Relaxed structures from a DFT study of a free-standing 0.67 nm thick (110) film of Mo (Im-3m); 3 atomic layers, with 7.1 F atoms/nm² adsorbed in an ordered layer on the top face

They can include metastable forms, forms that only their symmetry keeps from distorting, and reference structures, such as a clean host or a free molecule. Many lattices were held, and may come from another functional.

A film (1 F and 6 Mo atoms), relaxed in PBEsol:
7
Lattice="1.821 2.5753 0 -3.642 2.5753 0 0 0 19.5" pbc="T T F"
Mo -0.884 2.471 7.624
Mo -1.776 5.084 7.624
Mo -2.694 3.801 9.736
Mo 0.034 3.754 9.736
Mo -3.435 2.491 11.908
Mo -1.047 2.489 11.908
F -0.42 1.202 13.438

A film (1 F and 6 Mo atoms), relaxed in r2SCAN:
7
Lattice="1.821 2.5753 0 -3.642 2.5753 0 0 0 19.5" pbc="T T F"
Mo -0.878 2.471 7.585
Mo -1.782 5.084 7.585
Mo -2.692 3.804 9.73
Mo 0.032 3.751 9.73
Mo -3.432 2.48 11.936
Mo -1.049 2.499 11.936
F -0.42 1.202 13.472

A film (1 F and 6 Mo atoms), relaxed in PBEsol:
7
Lattice="1.821 2.5753 0 -3.642 2.5753 0 0 0 19.5" pbc="T T F"
Mo -0.853 2.528 7.566
Mo -1.775 5.111 7.561
Mo -2.679 3.819 9.687
Mo 0.071 3.806 9.674
Mo -0.907 2.566 11.802
Mo -1.598 4.986 11.88
F 0.282 1.725 13.283

A film (1 F and 6 Mo atoms), relaxed in r2SCAN:
7
Lattice="1.821 2.5753 0 -3.642 2.5753 0 0 0 19.5" pbc="T T F"
Mo -0.849 2.525 7.53
Mo -1.774 5.11 7.519
Mo -2.681 3.82 9.68
Mo 0.07 3.806 9.67
Mo -0.915 2.571 11.827
Mo -1.598 4.986 11.911
F 0.287 1.721 13.315
